Relaxed structures: ZnTa2O6

In ZnTa2O6, one Zn atom in 4 was replaced by Ni or Ge. All runs used one cell of 36 atoms, in which the atoms and the lattice relaxed.

Ni substituting for Zn in ZnTa2O6 (P42/mnm), 1 in 4, spin-polarized, relaxed in HSE06:
{"group": "Immm", "cell": {"a": 6.704, "b": 6.705, "c": 18.336}, "sites": [["Ni", "2a", 0, 0, 0], ["O", "4g", 0, 0.3117, 0], ["O", "4h", 0, 0.3121, 0.5], ["O", "8l", 0, 0.2952, 0.161], ["O", "8l", 0, 0.2957, 0.3391], ["O", "8m", 0.1873, 0, 0.2495], ["O", "8m", 0.2034, 0, 0.0873], ["O", "8m", 0.2047, 0, 0.4107], ["Ta", "4i", 0, 0, 0.1648], ["Ta", "4i", 0, 0, 0.3336], ["Ta", "4j", 0, 0.5, 0.0839], ["Ta", "4j", 0, 0.5, 0.4161], ["Zn", "2c", 0, 0, 0.5], ["Zn", "4j", 0, 0.5, 0.2499]]}

Ni substituting for Zn in ZnTa2O6 (P42/mnm), 1 in 4, spin-polarized, relaxed in PBEsol:
{"group": "Immm", "cell": {"a": 6.698, "b": 6.702, "c": 18.23}, "sites": [["Ni", "2a", 0, 0, 0], ["O", "4e", 0.1916, 0.5, 0.5], ["O", "4f", 0.1906, 0.5, 0], ["O", "8l", 0, 0.1894, 0.2491], ["O", "8l", 0, 0.203, 0.0857], ["O", "8l", 0, 0.2045, 0.4112], ["O", "8m", 0.2039, 0.5, 0.1616], ["O", "8m", 0.2047, 0.5, 0.3383], ["Ta", "4i", 0, 0, 0.1641], ["Ta", "4i", 0, 0, 0.3332], ["Ta", "4j", 0, 0.5, 0.0838], ["Ta", "4j", 0, 0.5, 0.4162], ["Zn", "2c", 0, 0, 0.5], ["Zn", "4j", 0, 0.5, 0.2501]]}

Ni substituting for Zn in ZnTa2O6 (P42/mnm), 1 in 4, spin-polarized, relaxed in r2SCAN:
{"group": "Immm", "cell": {"a": 6.698, "b": 6.698, "c": 18.327}, "sites": [["Ni", "2a", 0, 0, 0], ["O", "4e", 0.1902, 0.5, 0.5], ["O", "4f", 0.1898, 0.5, 0], ["O", "8l", 0, 0.189, 0.2494], ["O", "8l", 0, 0.203, 0.0866], ["O", "8l", 0, 0.2043, 0.4112], ["O", "8m", 0.2038, 0.5, 0.1615], ["O", "8m", 0.2044, 0.5, 0.3384], ["Ta", "4i", 0, 0, 0.1647], ["Ta", "4i", 0, 0, 0.3335], ["Ta", "4j", 0, 0.5, 0.0838], ["Ta", "4j", 0, 0.5, 0.4161], ["Zn", "2c", 0, 0, 0.5], ["Zn", "4j", 0, 0.5, 0.2501]]}

Ge substituting for Zn in ZnTa2O6 (P42/mnm), 1 in 4, relaxed in HSE06:
{"group": "Immm", "cell": {"a": 6.719, "b": 6.755, "c": 18.555}, "sites": [["Ge", "2a", 0, 0, 0], ["O", "4g", 0, 0.3194, 0], ["O", "4h", 0, 0.3158, 0.5], ["O", "8l", 0, 0.2939, 0.3396], ["O", "8l", 0, 0.2947, 0.1609], ["O", "8m", 0.1878, 0, 0.2526], ["O", "8m", 0.2046, 0, 0.4119], ["O", "8m", 0.207, 0, 0.095], ["Ta", "4i", 0, 0, 0.1695], ["Ta", "4i", 0, 0, 0.3357], ["Ta", "4j", 0, 0.5, 0.0848], ["Ta", "4j", 0, 0.5, 0.4151], ["Zn", "2c", 0, 0, 0.5], ["Zn", "4j", 0, 0.5, 0.2499]]}

Ge substituting for Zn in ZnTa2O6 (P42/mnm), 1 in 4, relaxed in PBEsol:
{"group": "Immm", "cell": {"a": 6.705, "b": 6.745, "c": 18.487}, "sites": [["Ge", "2a", 0, 0, 0], ["O", "4g", 0, 0.3166, 0], ["O", "4h", 0, 0.3133, 0.5], ["O", "8l", 0, 0.2945, 0.3391], ["O", "8l", 0, 0.2949, 0.1615], ["O", "8m", 0.1906, 0, 0.2527], ["O", "8m", 0.2043, 0, 0.4126], ["O", "8m", 0.2055, 0, 0.0937], ["Ta", "4i", 0, 0, 0.1697], ["Ta", "4i", 0, 0, 0.3356], ["Ta", "4j", 0, 0.5, 0.0846], ["Ta", "4j", 0, 0.5, 0.4153], ["Zn", "2c", 0, 0, 0.5], ["Zn", "4j", 0, 0.5, 0.2498]]}

Ge substituting for Zn in ZnTa2O6 (P42/mnm), 1 in 4, relaxed in r2SCAN:
{"group": "Immm", "cell": {"a": 6.708, "b": 6.745, "c": 18.558}, "sites": [["Ge", "2a", 0, 0, 0], ["O", "4g", 0, 0.3174, 0], ["O", "4h", 0, 0.3139, 0.5], ["O", "8l", 0, 0.2946, 0.3391], ["O", "8l", 0, 0.2951, 0.1614], ["O", "8m", 0.1898, 0, 0.2527], ["O", "8m", 0.2041, 0, 0.4124], ["O", "8m", 0.206, 0, 0.0941], ["Ta", "4i", 0, 0, 0.1697], ["Ta", "4i", 0, 0, 0.3356], ["Ta", "4j", 0, 0.5, 0.0847], ["Ta", "4j", 0, 0.5, 0.4152], ["Zn", "2c", 0, 0, 0.5], ["Zn", "4j", 0, 0.5, 0.2499]]}
